Relaxed structures: Pm-3m ScPt(110) on Pm-3m NdCd(110)

4 cells of ScPt(110) on 3 of NdCd(110), with [001] along [1-11]; the film is strained by +0.9% and +0.9% in the plane and −0.7% along its normal. The learned potential PET-MAD placed the film on the substrate, for up to three pairs of terminations. DFT then relaxed up to 6 Å on each side of the interface, with the rest of the substrate held and the rest of the film rigid, and the same atoms of each slab alone.

The interface (15 Cd, 15 Nd, 20 Pt and 20 Sc atoms), relaxed in r2SCAN+rVV10:
70
Lattice="3.8227 5.4061 0 -7.6454 5.4061 0 0 0 38.4" pbc="T T F"
Nd -3.825 5.405 7.669
Nd -0.003 5.405 7.669
Nd 3.82 5.405 7.669
Cd -1.91 2.705 7.97
Cd 1.913 2.705 7.97
Cd -1.91 8.111 7.97
Cd -5.729 5.41 10.358
Cd -1.906 5.41 10.358
Cd 1.917 5.41 10.358
Nd -0.007 2.701 10.673
Nd -3.83 8.107 10.673
Nd -0.007 8.107 10.673
Nd 0 0 13.384
Cd -1.911 2.703 13.384
Cd 1.911 2.703 13.384
Nd -3.823 5.406 13.384
Nd 0 5.406 13.384
Cd -1.911 8.109 13.384
Nd 0 2.689 16.005
Cd -5.616 5.423 16.01
Cd -2.028 5.357 16.01
Cd 1.912 5.392 16.076
Nd -0.073 8.018 16.192
Nd -3.748 8.169 16.196
Nd 0.08 0.366 18.696
Nd -0.078 4.984 18.694
Cd -2.238 2.473 18.902
Nd -3.818 5.379 18.922
Cd -5.407 8.282 18.907
Cd -1.903 8.079 19.102
Pt -0.921 1.226 21.443
Pt 0.936 4.108 21.44
Sc -0.009 6.835 21.397
Sc -3.796 9.31 21.395
Sc -1.854 3.999 21.49
Pt -4.853 4.171 21.504
Pt -2.774 6.57 21.503
Sc -5.775 6.74 21.491
Pt -2.886 2.647 23.676
Sc 0.008 2.666 23.676
Pt -6.751 5.355 23.698
Sc -3.814 5.37 23.723
Pt -0.878 5.382 23.698
Sc 1.92 5.369 23.659
Pt -4.742 8.092 23.674
Sc -1.903 8.072 23.686
Pt -0.947 1.315 25.96
Pt -4.77 4.018 25.96
Sc -1.903 4.018 25.96
Pt 0.964 4.018 25.96
Sc -5.725 6.721 25.96
Pt -2.858 6.721 25.96
Sc 0.009 6.721 25.96
Sc -3.814 9.424 25.96
Sc 0.009 2.665 28.234
Sc -3.813 5.368 28.234
Sc 1.921 5.368 28.234
Sc -1.902 8.071 28.234
Pt -2.857 2.664 28.273
Pt -6.68 5.367 28.273
Pt -0.946 5.367 28.273
Pt -4.769 8.07 28.273
Pt -0.948 1.314 30.307
Pt -4.771 4.017 30.307
Pt 0.963 4.017 30.307
Pt -2.86 6.72 30.307
Sc -1.905 4.021 30.549
Sc -5.727 6.724 30.549
Sc 0.007 6.724 30.549
Sc -3.816 9.427 30.549

The strained slab of Pm-3m ScPt(110) alone (20 Pt and 20 Sc atoms), relaxed in r2SCAN+rVV10:
40
Lattice="3.8227 5.4061 0 -7.6454 5.4061 0 0 0 22.4" pbc="T T F"
Sc -1.912 4.014 6.636
Sc -5.734 6.717 6.636
Sc 0 6.717 6.636
Sc -3.823 9.42 6.636
Pt -0.955 1.31 6.859
Pt -4.778 4.013 6.859
Pt 0.956 4.013 6.859
Pt -2.867 6.716 6.859
Pt -2.866 2.662 8.906
Sc 0 2.662 8.947
Pt -6.689 5.365 8.906
Sc -3.823 5.365 8.947
Pt -0.955 5.365 8.906
Sc 1.911 5.365 8.947
Pt -4.778 8.068 8.906
Sc -1.912 8.068 8.947
Pt -0.957 1.312 11.2
Pt -4.78 4.015 11.2
Sc -1.913 4.015 11.2
Pt 0.954 4.015 11.2
Sc -5.736 6.718 11.2
Pt -2.869 6.718 11.2
Sc -0.002 6.718 11.2
Sc -3.824 9.421 11.2
Pt -2.868 2.662 13.514
Sc -0.001 2.662 13.475
Pt -6.69 5.365 13.514
Sc -3.824 5.365 13.475
Pt -0.956 5.365 13.514
Sc 1.91 5.365 13.475
Pt -4.779 8.068 13.514
Sc -1.912 8.068 13.475
Pt -0.959 1.311 15.548
Pt -4.781 4.014 15.548
Pt 0.953 4.015 15.548
Pt -2.87 6.718 15.548
Sc -1.915 4.018 15.789
Sc -5.738 6.721 15.789
Sc -0.004 6.722 15.789
Sc -3.826 9.425 15.789
